Relaxed structures: amorphous Zr69Ni22B9

A learned potential made each cell by melting and quenching, and DFT then relaxed it at 0 K.

A cell of the glass, with its volume free (B8Ni22Zr68), relaxed in r2SCAN:
98
Lattice="12.2635 0 0 0 12.2635 0 0 0 12.2635" pbc="T T T"
Zr 8.878 7.386 0.173
Zr 4.975 10.32 0.154
B 7.66 9.826 0.6
Ni 0.408 10.95 0.643
Ni 1.942 4.025 0.71
Zr 6.267 5.285 0.91
Ni 3.626 6.038 0.966
Zr 9.314 4.273 1.141
Zr 11.972 8.463 1.057
Zr 10.21 0.759 1.3
Zr 2.784 8.591 1.342
Zr 1.219 1.304 1.538
Zr 4.079 3.469 1.813
Zr 6.212 8.12 1.764
Zr 4.367 0.574 1.897
Zr 7.239 2.381 1.896
Ni 10.545 6.567 2.026
B 11.276 2.791 2.053
B 0.523 3.525 2.265
Zr 1.207 5.981 2.251
Ni 2.335 10.999 2.253
Zr 9.263 9.439 2.502
Zr 6.896 11.316 2.45
B 9.815 2.574 2.902
Zr 12.006 11.001 3.031
Ni 6.414 4.995 3.525
Zr 4.096 6.353 3.493
Zr 8.426 6.627 3.535
Zr 11.217 4.689 3.643
Zr 4.392 9.933 3.747
Zr 2.136 3.482 4.087
Zr 8.602 0.687 4.164
Zr 11.689 1.579 4.216
Zr 11.388 8.007 4.207
Zr 1.812 8.927 4.345
Zr 2.334 0.296 4.438
Zr 5.633 2.812 4.431
Zr 7.206 9.471 4.695
Zr 8.765 3.551 4.812
Ni 5.975 7.244 4.839
Ni 9.775 10.837 4.866
Zr 5.553 0.018 5.174
Zr 1.414 6.015 5.705
B 1.347 2.196 5.833
Zr 12.083 10.788 5.974
Zr 4.294 4.861 6.22
Zr 7.33 5.524 6.302
Zr 10.445 6.027 6.374
Zr 9.589 8.759 6.443
Zr 11.619 3.445 6.548
Zr 3.852 7.882 6.453
Ni 5.362 10.092 6.56
Zr 9.851 0.791 6.791
Zr 3.509 1.915 6.915
Zr 2.919 10.873 6.858
Zr 7.085 2.456 7.222
Ni 1.858 3.834 7.15
Zr 0.589 8.294 7.395
Zr 7.742 10.894 7.377
Ni 5.384 0.184 7.721
Zr 0.51 0.847 7.674
Zr 6.675 8.114 7.723
Ni 9.089 4.05 7.917
B 3.581 3.973 8.521
Ni 0.736 10.599 8.637
Zr 2.621 6.199 8.68
B 8.903 8.992 8.659
Zr 5.71 5.27 8.797
Ni 2.999 9.037 8.812
Zr 10.441 11.096 8.954
Zr 8.739 6.433 9.109
Zr 11.804 5.302 9.158
Zr 5.13 10.575 9.319
Zr 7.768 0.559 9.418
Zr 10.444 2.316 9.376
Zr 2.695 0.004 9.636
Zr 4.883 2.074 9.558
Zr 1.657 2.985 9.695
Zr 10.987 8.264 9.967
Zr 7.455 9.255 10.519
Zr 7.391 3.519 10.741
Ni 9.747 4.544 10.687
Ni 6.825 6.409 10.917
Zr 4.561 7.654 10.895
Zr 1.574 9.634 10.866
B 9.752 0.289 11.002
Zr 12.213 0.356 11.044
Zr 3.895 4.55 11.094
Ni 4.713 0.288 11.4
Zr 1.381 6.514 11.463
Ni 9.274 2.17 11.645
Ni 2.928 1.919 11.799
Ni 11.158 6.126 11.898
Zr 10 10.378 11.993
Zr 7.374 0.055 12.054
Zr 11.892 3.548 12.094
Ni 5.411 2.431 12.181
Ni 2.564 11.721 12.203

A cell of the glass, with its volume free (B10Ni22Zr70), relaxed in r2SCAN:
102
Lattice="12.3942 0 0 0 12.3942 0 0 0 12.3942" pbc="T T T"
Zr 12.374 10.229 0.004
Zr 2.587 12.014 0.101
Zr 6.026 9.099 0.178
Zr 11.045 7.517 0.321
Zr 12.371 4.421 0.861
B 3.983 10.315 0.922
Ni 7.207 4.434 0.956
Zr 10.169 11.552 1.205
Zr 7.616 1.782 1.298
B 0.97 8.158 1.331
Zr 2.899 6.409 1.384
Zr 2.356 2.427 1.49
Zr 5.714 11.808 1.747
Zr 8.814 8.806 1.769
Ni 2.074 9.773 1.786
Zr 9.322 5.52 1.986
Zr 10.491 2.176 2.262
Ni 0.201 6.516 2.292
Zr 5.096 4.077 2.472
Zr 6.548 6.905 2.468
Zr 0.616 12.262 2.503
Ni 4.462 1.497 2.654
Ni 3.31 11.659 2.719
B 10.831 7.16 2.91
Zr 4.393 9.089 2.913
Ni 8.27 3.436 3.072
Zr 11.843 9.338 3.057
Ni 0.411 2.442 3.188
Ni 7.006 9.767 3.284
Ni 1.941 7.858 3.364
Zr 8.456 12.049 3.59
Zr 1.701 4.622 3.651
Zr 10.968 4.794 4.06
Zr 6.406 1.897 4.263
Zr 4.069 6.35 4.402
Zr 9.308 7.589 4.602
Zr 2.138 10.246 4.622
Zr 2.691 1.019 4.655
Zr 7.279 5.008 4.885
Zr 5.38 11.418 4.862
Zr 11.383 11.753 5.021
Zr 0.041 7.206 5.076
Zr 9.284 2.355 5.198
Zr 6.362 8.328 5.292
Zr 4.272 3.565 5.46
B 10.992 9.28 5.743
Zr 0.066 2.558 5.763
Ni 2.488 7.686 5.905
Zr 8.61 10.272 5.945
B 9.491 0.021 6.213
Ni 7.561 0.472 6.234
Ni 0.847 0.032 6.599
Zr 1.817 5.204 6.718
Ni 8.069 6.584 6.743
Zr 10.163 4.697 7.028
Zr 5.228 1.048 7.051
Zr 0.738 9.414 7.077
Zr 5.164 6.139 7.17
Zr 4.141 9.169 7.178
Ni 6.048 10.871 7.253
Zr 7.16 3.242 7.465
Zr 10.271 7.799 7.597
Zr 2.697 2.618 7.746
Zr 3.002 11.839 7.686
Zr 10.045 1.625 8.016
Ni 12.314 6.273 7.982
Zr 10.865 10.905 7.988
Ni 12.312 3.658 8.144
Zr 7.312 8.734 8.363
Zr 7.876 11.808 8.778
Zr 0.414 1.168 8.866
Zr 2.278 7.157 8.946
Zr 7.657 5.768 9.214
Ni 9.064 3.688 9.313
B 3.233 9.384 9.372
Zr 4.368 4.545 9.523
Zr 1.343 10.791 9.813
Zr 6.013 1.699 9.865
B 9.523 7.382 9.925
Zr 12.04 8.401 9.945
Zr 10.931 5.506 10.042
Zr 5.039 7.727 9.965
Ni 11.271 2.792 10.265
Zr 1.347 4.362 10.261
Zr 4.804 11.003 10.312
B 6.907 9.972 10.437
Zr 2.892 1.701 10.472
Ni 8.602 1.683 10.526
Zr 10.517 12.217 10.582
Ni 7.036 3.831 10.927
Zr 9.248 9.51 10.855
B 3.034 6.21 11.087
Zr 2.751 8.775 11.748
Ni 0.991 6.683 11.845
Zr 7.612 11.9 11.797
Zr 8.07 6.859 11.896
Zr 9.496 3.611 12.012
Zr 5.367 5.671 12.124
Ni 3.093 4.341 12.2
Zr 12.231 1.377 12.255
B 9.592 1.19 12.39
Zr 4.96 2.449 12.362

A cell of the glass, with its volume free (B8Ni22Zr68), relaxed in r2SCAN:
98
Lattice="12.2568 0 0 0 12.2568 0 0 0 12.2568" pbc="T T T"
Ni 0.099 7.32 0.393
Zr 7.325 0.489 0.47
Zr 6.955 7.079 0.466
Zr 5.439 10 0.62
Zr 3.396 12.236 0.589
Zr 9.779 7.395 0.801
Zr 4.597 5.238 0.941
Zr 2.181 8.652 0.891
Zr 9.99 2.327 0.974
Zr 0.326 0.793 1.071
Zr 11.403 10.118 1.053
Zr 2.449 2.992 1.18
Zr 7.154 3.655 1.398
B 1.496 10.972 1.37
Ni 9.576 11.973 1.444
Zr 11.578 4.989 1.516
Ni 8.784 5.388 2.159
Zr 7.868 10.097 2.278
Zr 5.068 1.95 2.392
Zr 2.009 5.759 2.61
Ni 3.297 10.338 2.575
B 6.501 5.921 2.674
Zr 4.998 8.025 2.829
Ni 9.608 3.206 3.208
Zr 11.86 7.68 3.168
Ni 10.132 9.616 3.325
Zr 7.955 1.079 3.427
Zr 2.496 0.723 3.538
Zr 10.878 0.332 3.58
B 2.835 3.08 3.553
Zr 0.846 10.316 3.624
Zr 0.381 3.033 3.68
Zr 8.259 7.429 3.704
Zr 5.517 11.458 3.71
Zr 4.443 4.922 3.847
Ni 2.267 8.187 3.753
Zr 7.315 4.044 4.351
Zr 10.474 5.266 4.399
Ni 4.58 2.453 4.843
Ni 6.218 6.541 4.864
Ni 5.817 9.179 5.05
Ni 11.207 10.522 5.314
Zr 8.441 10.733 5.311
Zr 3.414 10.471 5.354
Zr 3.757 7.343 5.591
Zr 0.753 5.899 5.781
Zr 10.3 8.175 5.827
Zr 0.832 0.278 5.92
Zr 9.638 2.637 5.869
Zr 2.521 3.365 6.011
Ni 3.664 0.62 6.249
Zr 6.363 1.364 6.158
Ni 10.291 0.25 6.256
Ni 7.519 8.298 6.269
Ni 12.099 3.08 6.406
Zr 1.039 8.707 6.503
Zr 8.401 5.691 6.709
B 7.575 3.424 6.848
Zr 5.331 4.61 6.758
B 6.162 6.932 6.836
B 10.93 4.767 6.907
Zr 5.912 10.815 7.212
B 4.376 2.41 7.27
Ni 2.005 1.748 7.928
Zr 11.164 10.489 7.91
Zr 8.625 0.283 8.164
Zr 2.734 6.255 8.229
Zr 11.112 6.78 8.238
Zr 4.698 8.496 8.151
Zr 2.051 10.963 8.178
Zr 11.765 1.19 8.446
Zr 8.321 8.919 8.48
Zr 9.664 3.703 8.738
Zr 0.566 4.159 8.672
Zr 4.179 0.681 8.923
Zr 6.614 2.762 8.987
Zr 6.583 6.168 9.213
Zr 3.767 3.82 9.307
B 9.35 10.747 9.556
Zr 1.404 8.227 9.973
Zr 6.794 11.459 10.068
Ni 6.344 8.689 10.323
Ni 8.867 7.036 10.432
Ni 10.964 2.51 10.548
Zr 10.901 8.97 10.504
Zr 3.819 10.243 10.553
Zr 1.7 1.782 10.658
Ni 8.428 1.901 10.74
Zr 11.276 5.644 10.888
Zr 10.309 0.032 11.084
Ni 5.864 4.67 11.109
Zr 4.266 7.288 11.05
Zr 0.991 11.089 11.104
Zr 8.49 4.546 11.341
Zr 5.001 2.24 11.545
Zr 1.964 5.439 11.458
Zr 8.442 9.79 11.661
Ni 0.217 3.423 12.056

A cell of the glass, with its volume free (B10Ni22Zr70), relaxed in r2SCAN:
102
Lattice="12.4065 0 0 0 12.4065 0 0 0 12.4065" pbc="T T T"
Ni 1.529 1.452 0.133
Zr 11.596 7.45 0.108
Zr 6.18 12.225 0.119
Zr 11.68 0.184 0.152
Ni 12.176 5.005 0.18
Zr 6.758 6.364 0.258
Zr 9.699 4.44 0.384
Zr 7.177 9.417 0.608
Zr 4.409 2.131 0.675
Ni 4.296 7.564 0.689
Zr 1.929 3.856 0.764
Zr 0.871 9.839 1.083
Zr 1.991 6.824 1.368
Zr 9.097 1.342 1.847
Zr 4.114 9.945 1.925
Ni 6.596 1.606 2.149
Zr 4.473 4.941 2.125
Zr 12.026 2.391 2.166
Ni 4.597 0.1 2.333
Zr 8.983 7.319 2.264
Zr 2.138 12.353 2.252
Ni 5.805 8 2.395
B 0.141 7.718 2.564
Zr 7.426 4.048 2.732
Zr 11.808 5.396 2.671
Ni 11.041 8.929 2.675
Zr 9.153 10.591 2.67
B 7.348 8.938 3.249
Zr 11.793 11.743 3.224
Ni 9.931 3.607 3.251
Ni 2.014 5.082 3.606
Zr 6.635 11.526 3.561
Zr 2.362 2.566 3.692
B 1.051 6.92 3.765
Zr 3.544 7.336 3.911
Ni 10.656 1.372 4.201
Zr 1.198 9.388 4.189
Zr 5.322 1.839 4.296
Zr 6.63 6.567 4.29
B 10.919 9.822 4.492
Zr 11.269 7.221 4.848
Zr 8.287 1.957 4.983
Zr 3.625 11.49 4.987
B 6.708 4.056 5.113
Zr 11.709 3.485 5.295
Zr 4.223 4.579 5.253
Zr 8.695 8.738 5.253
Zr 5.627 9.191 5.344
Zr 8.986 5.003 5.39
Zr 0.775 0.475 5.585
B 12.014 10.704 5.551
Zr 9.649 11.602 5.616
Ni 3.123 8.973 5.97
Ni 1.687 3.755 6.092
Zr 1.498 6.479 6.161
Ni 4.412 6.948 6.377
Ni 11.197 9.112 6.462
Ni 10.824 1.188 6.687
Zr 6.232 12.293 6.691
Zr 3.48 1.762 6.812
Ni 7.6 10.299 7.07
Zr 6.299 2.794 7.239
Zr 6.373 5.616 7.263
Zr 1.218 9.649 7.458
Ni 11.805 11.481 7.535
Zr 9.519 6.906 7.638
Ni 8.632 0.279 7.786
Zr 9.449 2.926 7.752
Zr 0.49 2.264 8.039
Zr 3.27 4.538 8.141
Zr 11.721 4.872 8.086
Zr 4.404 10.367 8.059
Zr 6.714 8.244 8.375
Zr 9.828 9.947 8.443
Zr 2.018 12.239 8.59
Zr 3.399 7.576 8.655
Zr 12.041 7.633 9.038
Zr 10.686 0.412 9.644
Zr 4.943 0.603 9.623
B 2.55 10.035 9.596
Zr 8.116 5.001 9.821
Zr 7.803 1.362 9.943
Zr 7.307 10.692 9.969
Zr 5.491 3.5 10.112
Ni 5.932 6.506 10.061
Ni 9.691 3.099 10.291
Zr 2.576 2.454 10.368
Zr 1.243 5.474 10.389
Ni 10.766 5.566 10.426
Zr 0.091 10.496 10.379
B 0.695 0.705 10.548
Zr 9.094 7.708 10.627
B 6.81 8.244 10.873
Zr 11.965 2.929 11.08
Zr 4.736 9.247 11.103
Zr 1.954 8.263 11.173
Zr 3.957 5.654 11.345
Zr 2.761 11.766 11.549
B 9.726 1.755 11.819
Ni 8.77 12.337 12.049
Zr 10.066 10.153 12.163
Zr 7.329 3.102 12.269

A cell of the glass, with its volume free (B8Ni22Zr68), relaxed in r2SCAN:
98
Lattice="12.2995 0 0 0 12.2995 0 0 0 12.2995" pbc="T T T"
Zr 3.286 10.939 0.377
Zr 11.662 10.895 0.48
Zr 5.875 8.31 0.634
Zr 8.355 3.648 0.712
Zr 1.522 5.214 1.086
Zr 5.44 0.812 1.176
Zr 8.522 10.28 1.294
Zr 5.403 3.875 1.519
Ni 6.712 6.061 1.507
Zr 11.738 7.717 1.617
Zr 1.141 0.62 1.715
B 3.849 9.035 1.741
Ni 5.55 10.581 1.738
Ni 7.887 1.309 1.901
Zr 11.432 2.978 1.962
Zr 9.208 5.815 2.443
Zr 3.947 6.715 2.608
Zr 1.727 9.559 2.746
Ni 11.766 5.329 2.784
Ni 11.457 10.235 3.023
Zr 10.277 0.27 3.106
Zr 2.776 3.224 3.09
Ni 9.871 8.306 3.345
Zr 3.5 0.157 3.406
Zr 7.404 8.348 3.372
Zr 6.996 11.729 3.543
Zr 8.449 3.046 3.673
B 10.61 4.062 3.936
Zr 4.781 9.473 3.948
Ni 0.514 1.515 4.045
Zr 6.333 5.399 4.004
Zr 1.198 6.561 3.985
B 10.869 2.405 4.247
Zr 5.523 2.251 4.4
Zr 0.706 11.424 5.006
Zr 0.457 3.835 5.069
Zr 9.405 10.474 5.055
Zr 10.098 6.026 5.19
Zr 11.722 8.595 5.262
Ni 3.09 10.737 5.287
Ni 5.17 7.111 5.385
B 6.878 10.096 5.422
Zr 8.174 0.93 5.775
Zr 3.47 4.992 5.835
Zr 2.537 8.215 5.803
Zr 2.719 1.777 5.927
Ni 10.162 3.475 5.938
Zr 5.21 11.98 6.112
Zr 11.235 1.055 6.334
Zr 7.492 3.902 6.35
Zr 8.008 7.848 6.255
Ni 5.077 3.065 6.872
Zr 0.419 6.254 7.081
Zr 5.156 8.892 7.059
B 10.331 7.379 7.22
Ni 1.821 3.849 7.625
Ni 0.354 11.526 7.645
Ni 0.778 8.932 7.757
Zr 10.645 9.829 7.83
Zr 7.511 10.611 7.833
Zr 2.734 10.727 7.844
Ni 9.39 12.163 7.764
Ni 9.14 2.342 7.894
Zr 5.825 5.993 7.938
Zr 9.231 5.399 8.12
Zr 11.638 3.512 8.304
Zr 6.474 1.278 8.415
Zr 1.543 1.442 8.756
Ni 6.857 3.787 8.837
Ni 5.154 10.995 8.769
Zr 2.774 7.333 8.926
Zr 4.009 3.62 9.135
Zr 8.383 8.006 9.211
Zr 11.128 0.455 9.526
Zr 11.459 7.202 9.603
Ni 8.453 0.578 9.838
Zr 5.464 8.229 10.062
Zr 9.217 3.175 10.24
Zr 0.901 10.19 10.186
Zr 3.962 0.478 10.297
Zr 1.368 4.973 10.29
Ni 3.554 9.842 10.3
B 9.349 6.031 10.401
Zr 9.576 10.354 10.603
Zr 7.09 5.519 10.917
Zr 6.449 11.272 11.14
Zr 6.328 2.394 11.179
Ni 1.427 0.172 11.363
Zr -0.001 2.298 11.388
B 7.575 9.194 11.376
Zr 4.109 5.626 11.599
Ni 11.606 8.609 11.616
B 0.408 6.771 11.727
Zr 10.917 5.173 12
Zr 9.375 0.727 12.246
Zr 3.035 2.6 12.192
Zr 2.469 7.983 12.178
Zr 9.054 7.592 12.262

A cell of the glass, with its volume free (B10Ni22Zr70), relaxed in r2SCAN:
102
Lattice="12.395 0 0 0 12.395 0 0 0 12.395" pbc="T T T"
Zr 7.021 9.387 0.074
Ni 11.516 2.365 0.197
Zr 2.563 8.019 0.246
Zr 7.951 6.352 0.258
Ni 10.729 7.315 0.378
Zr 6.226 3.44 0.617
Zr 6.498 0.321 0.908
B 0.238 8.048 0.977
Zr 10.091 9.842 1.231
Zr 0.669 5.543 1.408
Zr 4.185 10.641 1.507
Zr 11.075 0.275 1.565
Zr 5.27 7.216 1.745
B 3.075 6.154 1.757
Zr 2.26 0.675 2.054
Zr 3.489 3.862 2.141
Ni 9.857 5.684 2.084
Zr 0.85 10.237 2.13
Ni 4.575 1.385 2.321
Zr 0.191 2.78 2.549
Zr 9.507 3.184 2.471
Ni 6.792 10.33 2.466
Ni 6.966 2.156 2.734
Zr 8.219 8.052 2.901
Zr 11.372 7.413 3.003
Zr 6.982 5.077 3.131
Zr 8.64 12.217 3.067
Zr 2.12 7.71 3.331
B 11.408 4.82 3.459
B 10.399 1.335 3.826
Zr 5.096 9.102 4.123
Zr 5.682 12.29 4.164
Zr 12.384 12.393 4.338
Zr 1.402 4.825 4.364
Zr 10.461 10.054 4.446
Zr 5.204 3.022 4.547
Zr 2.864 11.094 4.504
Zr 4.221 6.054 4.69
Zr 9.259 5.213 4.768
Zr 2.268 1.751 4.949
Zr 8.164 2.283 5.028
Ni 9.426 7.776 5.236
Zr 7.814 10.302 5.235
Zr 11.262 3.132 5.287
B 3.125 8.494 5.525
Zr 0.653 9.234 5.518
Ni 9.979 0.385 5.735
Zr 6.868 7.275 5.696
Zr 11.553 6.499 5.837
Ni 6.674 4.585 6.003
Ni 4.751 0.989 6.293
B 1.215 11.557 6.366
B 4.342 7.785 6.525
Ni 11.607 10.989 6.766
Zr 3.259 3.593 6.88
Zr 2.085 6.747 6.963
B 9.611 11.19 6.992
Zr 7.45 0.2 7.083
Ni 0.837 3.737 7.105
Zr 5.705 9.85 7.062
Ni 2.657 0.279 7.159
Zr 12.296 1.205 7.192
Zr 9.088 8.773 7.503
Zr 2.798 9.946 7.498
Zr 6.032 2.777 7.849
Zr 8.596 5.653 7.82
Zr 9.203 2.679 7.9
Zr 5.159 5.809 7.877
Ni 9.936 0.278 8.375
Zr 12.042 8.217 8.423
Zr 11.557 4.98 8.509
Zr 4.776 0.045 8.764
Ni 10.52 10.391 8.835
Zr 0.581 11.41 9.031
Zr 2.233 1.76 9.239
Zr 2.383 4.881 9.379
Zr 3.91 7.804 9.513
Ni 5.202 9.955 9.545
Zr 7.717 10.754 9.553
Zr 6.995 7.68 9.65
Ni 1.681 8.757 9.714
B 9.586 4.09 9.832
Ni 4.476 3.344 9.91
Zr 11.565 2.351 9.963
Zr 7.251 1.223 10.138
Ni 9.644 6.272 10.066
Zr 7.168 4.486 10.257
Zr 9.725 8.713 10.724
Zr 3.052 10.867 10.912
Zr 10.386 11.977 10.867
Zr 0.308 6.679 10.984
Ni 5.552 11.501 11.346
Zr 0.101 9.722 11.599
Ni 4.751 8.898 11.693
Zr 0.957 0.488 11.75
Zr 4.09 1.498 11.783
Zr 4.279 5.45 11.775
B 5.915 7.21 11.762
Zr 1.568 3.452 11.901
Zr 8.929 2.289 12.006
Zr 10.59 4.722 11.96
Ni 8.47 11.566 12.287
